Relaxed structures from a DFT study of these cases:
- N in place of one Al atom in the top plane of the Al/Ru-terminated RuAl(110) surface
- N in place of one Al atom 2.1 Å below the Al/Ru-terminated RuAl(110) surface
- N in place of one Al atom 4.2 Å below the Al/Ru-terminated RuAl(110) surface

They can include metastable forms, forms that only their symmetry keeps from distorting, and reference structures, such as a clean host or a free molecule. Many lattices were held, and may come from another functional. Learned potentials proposed many of the starting structures, and made any amorphous part.

A slab (35 Al, 1 N and 36 Ru atoms), relaxed in rev-vdW-DF2 with the first 24 atoms held:
72
Lattice="8.9748 0 0 -2.9916 8.4615 0 0 0 24.1" pbc="T T F"
Ru 4.487 0 5.5
Al 1.994 0.705 5.5
Ru -0.499 1.41 5.5
Al 5.983 2.115 5.5
Ru 3.49 2.821 5.5
Al 0.997 3.526 5.5
Ru -1.496 4.231 5.5
Al 4.986 4.936 5.5
Ru 2.493 5.641 5.5
Al 0 6.346 5.5
Ru -2.493 7.051 5.5
Al 3.989 7.756 5.5
Al 0 0 7.615
Ru 6.482 0.705 7.615
Al 3.989 1.41 7.615
Ru 1.496 2.115 7.615
Al -0.997 2.821 7.615
Ru 5.485 3.526 7.615
Al 2.992 4.231 7.615
Ru 0.499 4.936 7.615
Al -1.994 5.641 7.615
Ru 4.487 6.346 7.615
Al 1.994 7.051 7.615
Ru -0.499 7.756 7.615
Ru 4.49 0 9.734
Al 1.994 0.707 9.709
Ru 8.471 1.41 9.726
Al 5.981 2.119 9.711
Ru 3.489 2.819 9.728
Al 0.999 3.514 9.705
Ru -1.491 4.232 9.722
Al 4.989 4.931 9.698
Ru 2.489 5.638 9.726
Al -0.002 6.356 9.712
Ru -2.491 7.057 9.725
Al 3.988 7.757 9.712
Al 0.008 0.01 11.843
Ru 6.475 0.713 11.829
Ru 1.498 2.107 11.836
Al -0.988 2.813 11.845
Ru 5.492 3.537 11.831
Ru 0.507 4.924 11.802
Al -1.984 5.66 11.827
Ru 4.491 6.32 11.807
Ru -0.479 7.787 11.841
Al 4.004 1.406 11.863
Al 2.99 4.219 11.851
Al 1.997 7.056 11.854
Al -0.026 6.35 13.835
Al 4.087 7.758 13.784
Al 5.979 2.156 13.906
Ru 3.495 2.789 13.942
Al 0.996 3.516 13.931
Ru -1.496 4.259 13.924
Al 4.962 4.936 13.94
Ru 2.449 5.598 13.942
Al 1.987 0.708 13.963
Ru 8.462 1.435 13.995
Ru -2.49 7.052 13.959
Ru 1.579 8.364 14.17
N 2.863 7.606 15.503
Ru 6.534 0.844 16.017
Ru 5.483 3.526 16.031
Ru 0.5 5.148 15.954
Al 6.882 5.629 16.049
Ru 4.306 6.432 15.98
Ru -0.486 7.638 16.011
Al 3.898 1.48 16.106
Ru 1.479 2.14 16.066
Al -0.919 3.021 16.082
Al 2.975 4.198 16.064
Al -2.914 8.446 16.095

A slab (35 Al, 1 N and 36 Ru atoms), relaxed in rev-vdW-DF2 with the first 24 atoms held:
72
Lattice="8.9748 0 0 -2.9916 8.4615 0 0 0 24.1" pbc="T T F"
Ru 4.487 0 5.5
Al 1.994 0.705 5.5
Ru -0.499 1.41 5.5
Al 5.983 2.115 5.5
Ru 3.49 2.821 5.5
Al 0.997 3.526 5.5
Ru -1.496 4.231 5.5
Al 4.986 4.936 5.5
Ru 2.493 5.641 5.5
Al 0 6.346 5.5
Ru -2.493 7.051 5.5
Al 3.989 7.756 5.5
Al 0 0 7.615
Ru 6.482 0.705 7.615
Al 3.989 1.41 7.615
Ru 1.496 2.115 7.615
Al -0.997 2.821 7.615
Ru 5.485 3.526 7.615
Al 2.992 4.231 7.615
Ru 0.499 4.936 7.615
Al -1.994 5.641 7.615
Ru 4.487 6.346 7.615
Al 1.994 7.051 7.615
Ru -0.499 7.756 7.615
Ru 4.488 0.002 9.724
Al 1.994 0.704 9.712
Ru 8.475 1.41 9.726
Al 5.984 2.117 9.712
Ru 3.491 2.819 9.722
Al 1.001 3.519 9.705
Ru -1.491 4.232 9.73
Al 4.989 4.929 9.702
Ru 2.493 5.64 9.722
Al -0.001 6.355 9.714
Ru 6.481 7.051 9.727
Al 3.987 7.763 9.713
Al 8.972 0.002 11.844
Ru 6.458 0.712 11.843
Al 3.986 1.422 11.842
Ru 1.498 2.114 11.831
Ru 5.487 3.528 11.835
Al 2.989 4.237 11.846
Ru 0.506 4.926 11.81
Al -1.985 5.645 11.845
Ru 4.491 6.331 11.805
Al 2 7.04 11.835
Ru -0.482 7.778 11.848
Al 7.976 2.816 11.852
Ru 3.492 2.824 13.938
Al 0.992 3.512 13.915
Al 4.995 4.94 13.923
Al -0.004 6.307 13.872
Al 4.028 7.733 13.85
Al 1.983 0.731 13.954
Ru 8.456 1.399 13.973
Al 5.977 2.133 13.957
Ru 7.479 4.226 13.955
Ru 2.492 5.651 13.964
Ru -2.467 7.06 13.953
Ru 1.51 8.432 13.998
Al 0.108 0.01 16.048
Ru 6.365 0.476 15.998
Al 2.965 4.306 16.037
Ru 0.437 4.916 15.978
Ru 4.467 6.419 15.972
Ru -0.276 7.703 15.99
N 1.569 8.282 16.012
Ru 1.453 2.187 16.057
Al 7.898 2.783 16.061
Ru 5.472 3.595 16.054
Al 6.94 5.691 16.053
Al 3.888 1.687 16.171

A slab (35 Al, 1 N and 36 Ru atoms), relaxed in rev-vdW-DF2 with the first 24 atoms held:
72
Lattice="8.9748 0 0 -2.9916 8.4615 0 0 0 24.1" pbc="T T F"
Ru 4.487 0 5.5
Al 1.994 0.705 5.5
Ru -0.499 1.41 5.5
Al 5.983 2.115 5.5
Ru 3.49 2.821 5.5
Al 0.997 3.526 5.5
Ru -1.496 4.231 5.5
Al 4.986 4.936 5.5
Ru 2.493 5.641 5.5
Al 0 6.346 5.5
Ru -2.493 7.051 5.5
Al 3.989 7.756 5.5
Al 0 0 7.615
Ru 6.482 0.705 7.615
Al 3.989 1.41 7.615
Ru 1.496 2.115 7.615
Al -0.997 2.821 7.615
Ru 5.485 3.526 7.615
Al 2.992 4.231 7.615
Ru 0.499 4.936 7.615
Al -1.994 5.641 7.615
Ru 4.487 6.346 7.615
Al 1.994 7.051 7.615
Ru -0.499 7.756 7.615
Ru 4.486 0.003 9.727
Al 1.993 0.701 9.7
Ru 8.472 1.412 9.726
Al 5.982 2.124 9.704
Ru 3.491 2.82 9.738
Al 0.997 3.527 9.701
Ru -1.493 4.238 9.728
Al 4.986 4.932 9.705
Ru 2.492 5.639 9.728
Al 0.001 6.349 9.711
Ru 6.483 7.044 9.729
Al 3.989 7.753 9.708
Ru 6.476 0.721 11.802
Ru 1.499 2.114 11.803
Al -1.001 2.835 11.847
Ru 5.484 3.531 11.832
Ru 0.507 4.935 11.82
Ru 4.494 6.327 11.814
Al 1.993 7.051 11.843
Ru -0.497 7.766 11.827
Al 5.983 8.453 11.836
Al 3.999 1.395 11.877
Al 2.987 4.25 11.877
Al -1.989 5.639 11.865
Al 4.002 7.762 13.81
Al 1.983 0.746 13.892
Ru 8.458 1.407 13.931
Al 5.972 2.113 13.916
Ru 3.494 2.824 13.943
Al 1.008 3.487 13.877
Al 4.971 4.934 13.942
Al -0.025 6.336 13.879
Ru -1.484 4.232 13.999
Ru 2.448 5.688 14.038
Ru -2.49 7.056 13.983
Ru 1.497 8.402 14.033
Ru 6.493 0.539 15.942
Al 0.083 0.058 16.03
Ru 1.505 2.156 16.026
Ru 5.447 3.467 16.041
Ru 0.495 4.956 16.015
Ru 4.352 6.531 15.954
Ru -0.443 7.705 16.02
Al 3.979 1.404 16.077
Al 7.942 2.751 16.05
Al 3.018 4.246 16.078
Al 6.758 5.615 16.118
N -0.47 6.155 17.037

A slab (35 Al, 1 N and 36 Ru atoms), relaxed in rev-vdW-DF2 with the first 24 atoms held:
72
Lattice="8.9748 0 0 -2.9916 8.4615 0 0 0 24.1" pbc="T T F"
Ru 4.487 0 5.5
Al 1.994 0.705 5.5
Ru -0.499 1.41 5.5
Al 5.983 2.115 5.5
Ru 3.49 2.821 5.5
Al 0.997 3.526 5.5
Ru -1.496 4.231 5.5
Al 4.986 4.936 5.5
Ru 2.493 5.641 5.5
Al 0 6.346 5.5
Ru -2.493 7.051 5.5
Al 3.989 7.756 5.5
Al 0 0 7.615
Ru 6.482 0.705 7.615
Al 3.989 1.41 7.615
Ru 1.496 2.115 7.615
Al -0.997 2.821 7.615
Ru 5.485 3.526 7.615
Al 2.992 4.231 7.615
Ru 0.499 4.936 7.615
Al -1.994 5.641 7.615
Ru 4.487 6.346 7.615
Al 1.994 7.051 7.615
Ru -0.499 7.756 7.615
Ru 4.488 0.005 9.72
Al 1.993 0.697 9.706
Ru -0.5 1.413 9.717
Al 5.99 2.1 9.711
Ru 3.492 2.816 9.719
Al 0.999 3.534 9.71
Ru 7.475 4.228 9.718
Al 4.981 4.945 9.709
Ru 2.509 5.647 9.74
Al 0.001 6.342 9.71
Ru 6.467 7.044 9.738
Al 3.988 7.761 9.709
Al 0.016 0.026 11.816
Ru 6.488 0.691 11.845
Al 3.986 1.406 11.835
Ru 1.496 2.105 11.823
Al -0.993 2.829 11.824
Ru 5.485 3.525 11.791
Al 2.992 4.209 11.83
Ru 0.511 4.937 11.839
Al -1.98 5.626 11.826
Al 1.959 7.069 11.823
Ru -0.503 7.755 11.84
Ru 4.46 6.413 11.945
Al 1.994 0.696 13.934
Ru 8.421 1.376 13.919
Al 5.994 2.142 13.892
Al 1.001 3.487 13.903
Ru -1.446 4.238 13.943
Ru 2.509 5.654 13.928
Al 0.017 6.376 13.921
N 4.428 6.513 13.9
Ru 6.454 7.052 13.933
Ru 4.579 0.025 13.955
Ru 3.466 2.785 13.951
Al 5.088 4.657 13.967
Ru 4.385 6.629 15.778
Ru 6.441 0.638 15.881
Ru 1.513 2.177 16.027
Al 7.96 2.775 16.048
Ru 0.484 4.887 15.979
Ru -0.557 7.729 16.002
Al 0.058 0.109 16.074
Al 3.945 1.377 16.1
Ru 5.491 3.458 16.1
Al 3.033 4.283 16.068
Al 6.929 5.617 16.079
Al 1.857 7.012 16.088

A slab (35 Al, 1 N and 36 Ru atoms), relaxed in rev-vdW-DF2 with the first 24 atoms held:
72
Lattice="8.9748 0 0 -2.9916 8.4615 0 0 0 24.1" pbc="T T F"
Ru 4.487 0 5.5
Al 1.994 0.705 5.5
Ru -0.499 1.41 5.5
Al 5.983 2.115 5.5
Ru 3.49 2.821 5.5
Al 0.997 3.526 5.5
Ru -1.496 4.231 5.5
Al 4.986 4.936 5.5
Ru 2.493 5.641 5.5
Al 0 6.346 5.5
Ru -2.493 7.051 5.5
Al 3.989 7.756 5.5
Al 0 0 7.615
Ru 6.482 0.705 7.615
Al 3.989 1.41 7.615
Ru 1.496 2.115 7.615
Al -0.997 2.821 7.615
Ru 5.485 3.526 7.615
Al 2.992 4.231 7.615
Ru 0.499 4.936 7.615
Al -1.994 5.641 7.615
Ru 4.487 6.346 7.615
Al 1.994 7.051 7.615
Ru -0.499 7.756 7.615
Ru 4.487 0.033 9.703
Al 1.979 0.703 9.71
Ru 8.459 1.406 9.749
Al 5.994 2.114 9.712
Ru 3.492 2.818 9.719
Al 0.992 3.517 9.709
Ru -1.495 4.231 9.731
Al 4.995 4.938 9.72
Ru 2.517 5.618 9.698
Al -0.022 6.342 9.695
Al 3.986 7.758 9.696
Ru 6.465 7.043 9.757
Al 1.801 6.98 11.626
Al 3.98 1.425 11.835
Ru 1.499 2.117 11.839
Ru 5.5 3.512 11.814
Al 2.997 4.216 11.833
Ru 0.488 4.911 11.84
Al 0.026 0.018 11.873
Ru 6.501 0.643 11.919
Al -0.992 2.811 11.864
Al 6.977 5.648 11.868
Ru 4.456 6.407 11.907
Ru -0.529 7.771 11.859
N 3.115 7.458 13.006
Al 2.002 0.72 13.947
Al 1.012 3.534 13.921
Al 5.031 4.825 13.899
Ru 2.574 5.74 13.936
Al -0.001 6.352 13.932
Ru 1.621 8.435 13.92
Ru 8.463 1.408 13.981
Al 6 2.175 13.97
Ru 3.491 2.812 13.957
Ru -1.456 4.253 13.962
Ru 6.415 7.05 14.058
Ru 4.655 6.567 15.746
Ru 6.595 0.706 15.98
Ru 1.608 2.236 16.029
Ru 0.634 4.965 16.01
Ru -0.391 7.799 15.991
Al 4.09 1.436 16.091
Al -0.924 2.867 16.094
Ru 5.551 3.561 16.082
Al 3.146 4.358 16.06
Al -1.871 5.641 16.148
Al 2.061 7.093 16.11
Al 0.172 0.18 16.15

A slab (35 Al, 1 N and 36 Ru atoms), relaxed in rev-vdW-DF2 with the first 24 atoms held:
72
Lattice="8.9748 0 0 -2.9916 8.4615 0 0 0 24.1" pbc="T T F"
Ru 4.487 0 5.5
Al 1.994 0.705 5.5
Ru -0.499 1.41 5.5
Al 5.983 2.115 5.5
Ru 3.49 2.821 5.5
Al 0.997 3.526 5.5
Ru -1.496 4.231 5.5
Al 4.986 4.936 5.5
Ru 2.493 5.641 5.5
Al 0 6.346 5.5
Ru -2.493 7.051 5.5
Al 3.989 7.756 5.5
Al 0 0 7.615
Ru 6.482 0.705 7.615
Al 3.989 1.41 7.615
Ru 1.496 2.115 7.615
Al -0.997 2.821 7.615
Ru 5.485 3.526 7.615
Al 2.992 4.231 7.615
Ru 0.499 4.936 7.615
Al -1.994 5.641 7.615
Ru 4.487 6.346 7.615
Al 1.994 7.051 7.615
Ru -0.499 7.756 7.615
Ru 4.505 0.001 9.748
Al 2.014 0.703 9.699
Ru 8.467 1.429 9.697
Al 5.978 2.118 9.712
Ru 3.485 2.822 9.735
Al 1.002 3.541 9.713
Ru -1.496 4.23 9.718
Al 4.983 4.935 9.715
Ru 2.509 5.647 9.745
Al 0.012 6.344 9.714
Ru 6.483 7.03 9.708
Al 3.997 7.757 9.694
Al 0.151 0.059 11.666
Ru 1.497 2.137 11.829
Al 7.966 2.83 11.828
Ru 5.463 3.526 11.827
Al -1.986 5.62 11.821
Ru -0.481 7.743 11.846
Ru 6.484 0.677 11.858
Al 3.978 1.406 11.862
Al 2.984 4.25 11.87
Ru 0.493 4.926 11.853
Ru 4.478 6.386 11.893
Al 1.966 7.022 11.873
N 4.77 8.062 13.046
Al 1.983 0.725 13.92
Al 5.923 2.136 13.92
Al 0.921 3.456 13.947
Al -0.03 6.333 13.94
Ru 6.443 7.056 13.949
Ru 8.403 1.334 13.951
Ru 3.442 2.825 13.973
Ru 7.432 4.22 13.952
Al 4.965 4.879 13.96
Ru 1.495 8.457 13.972
Ru 2.427 5.601 14.085
Ru 3.96 7.395 14.652
Ru 1.343 2.043 16.048
Ru 5.403 3.443 16.035
Ru 0.466 4.915 16.038
Ru -0.71 7.704 15.997
Ru 6.284 0.824 16.091
Al 3.774 1.356 16.093
Al 7.923 2.843 16.089
Al 2.873 4.085 16.132
Al 6.919 5.555 16.077
Al 1.756 7.113 16.167
Al 5.851 8.443 16.187

A slab (35 Al, 1 N and 36 Ru atoms), relaxed in rev-vdW-DF2 with the first 24 atoms held:
72
Lattice="8.9748 0 0 -2.9916 8.4615 0 0 0 24.1" pbc="T T F"
Ru 4.487 0 5.5
Al 1.994 0.705 5.5
Ru -0.499 1.41 5.5
Al 5.983 2.115 5.5
Ru 3.49 2.821 5.5
Al 0.997 3.526 5.5
Ru -1.496 4.231 5.5
Al 4.986 4.936 5.5
Ru 2.493 5.641 5.5
Al 0 6.346 5.5
Ru -2.493 7.051 5.5
Al 3.989 7.756 5.5
Al 0 0 7.615
Ru 6.482 0.705 7.615
Al 3.989 1.41 7.615
Ru 1.496 2.115 7.615
Al -0.997 2.821 7.615
Ru 5.485 3.526 7.615
Al 2.992 4.231 7.615
Ru 0.499 4.936 7.615
Al -1.994 5.641 7.615
Ru 4.487 6.346 7.615
Al 1.994 7.051 7.615
Ru -0.499 7.756 7.615
Al 1.994 0.699 9.704
Ru -0.483 1.414 9.74
Al 5.994 2.106 9.702
Al 0.966 3.539 9.687
Ru 7.459 4.229 9.734
Al 4.994 4.96 9.689
Ru 2.496 5.633 9.749
Al -0.01 6.34 9.703
Ru -2.494 7.055 9.724
Al 3.994 7.766 9.703
Ru 1.499 8.443 9.684
Ru 3.472 2.866 9.804
Ru 6.52 0.705 11.823
Al 4.087 1.13 11.828
Ru 1.577 2.209 11.833
Al 7.967 2.835 11.823
N 3.423 2.99 11.834
Ru 5.36 3.538 11.833
Ru 0.523 4.936 11.82
Al 6.972 5.629 11.825
Ru 4.463 6.333 11.822
Al 2.001 7.029 11.834
Ru -0.527 7.728 11.823
Al -2.982 8.459 11.829
Ru 3.469 2.873 13.843
Al 1.998 0.688 13.932
Ru -0.467 1.425 13.9
Al 6 2.085 13.933
Al 0.957 3.568 13.946
Ru 7.436 4.219 13.898
Al 4.98 4.983 13.944
Ru 2.495 5.64 13.898
Al -0.01 6.33 13.932
Ru -2.491 7.055 13.92
Al 3.997 7.771 13.934
Ru 1.496 8.444 13.973
Al 0.014 0.021 16.029
Ru 6.483 0.695 16.037
Ru 1.541 2.145 15.99
Al 7.969 2.818 16.019
Ru 5.435 3.511 15.983
Al 2.981 4.272 16.041
Ru 0.48 4.937 16.039
Al 6.967 5.627 16.03
Ru 4.491 6.366 16.034
Ru -0.499 7.742 16.024
Al 3.987 1.4 16.053
Al 2 7.018 16.051

A slab (35 Al, 1 N and 36 Ru atoms), relaxed in rev-vdW-DF2 with the first 24 atoms held:
72
Lattice="8.9748 0 0 -2.9916 8.4615 0 0 0 24.1" pbc="T T F"
Ru 4.487 0 5.5
Al 1.994 0.705 5.5
Ru -0.499 1.41 5.5
Al 5.983 2.115 5.5
Ru 3.49 2.821 5.5
Al 0.997 3.526 5.5
Ru -1.496 4.231 5.5
Al 4.986 4.936 5.5
Ru 2.493 5.641 5.5
Al 0 6.346 5.5
Ru -2.493 7.051 5.5
Al 3.989 7.756 5.5
Al 0 0 7.615
Ru 6.482 0.705 7.615
Al 3.989 1.41 7.615
Ru 1.496 2.115 7.615
Al -0.997 2.821 7.615
Ru 5.485 3.526 7.615
Al 2.992 4.231 7.615
Ru 0.499 4.936 7.615
Al -1.994 5.641 7.615
Ru 4.487 6.346 7.615
Al 1.994 7.051 7.615
Ru -0.499 7.756 7.615
Ru 4.488 0 9.702
Al 1.987 0.695 9.702
Ru 8.473 1.407 9.716
Al 5.972 2.115 9.714
Ru 3.466 2.841 9.734
Al 0.98 3.525 9.696
Ru 7.461 4.224 9.738
Al 4.985 4.936 9.678
Ru 2.489 5.612 9.732
Al -0.013 6.346 9.705
Ru 6.459 7.048 9.742
Al 3.978 7.749 9.713
Al 0.03 0.029 11.823
Ru 6.508 0.71 11.831
Al 4.011 1.388 11.804
Ru 1.538 2.166 11.799
Al -0.987 2.82 11.821
Ru 5.411 3.58 11.849
Ru 0.564 4.92 11.809
Al -1.927 5.654 11.832
Al 1.992 7.082 11.803
Ru -0.485 7.769 11.817
Ru 4.464 6.262 11.853
N 3.909 4.562 12.768
Ru 3.51 2.903 13.844
Ru 2.547 5.589 13.842
Ru 4.519 0.013 13.922
Al 2.033 0.736 13.902
Ru -0.468 1.417 13.929
Al 6.021 2.125 13.943
Al 1.01 3.513 13.909
Ru -1.436 4.233 13.919
Al 0.029 6.362 13.899
Ru -2.446 7.098 13.922
Al 4.02 7.771 13.948
Al 5.204 5.02 14.193
Ru 6.551 0.735 16.019
Al 4.051 1.42 16.029
Ru 1.606 2.155 15.988
Ru 0.6 4.975 15.968
Al 2.047 7.087 16.029
Ru -0.454 7.774 16.003
Al 0.076 0.045 16.063
Al -0.901 2.852 16.054
Ru 5.567 3.494 16.082
Al 3.087 4.267 16.095
Al -1.917 5.66 16.099
Ru 4.527 6.423 16.088
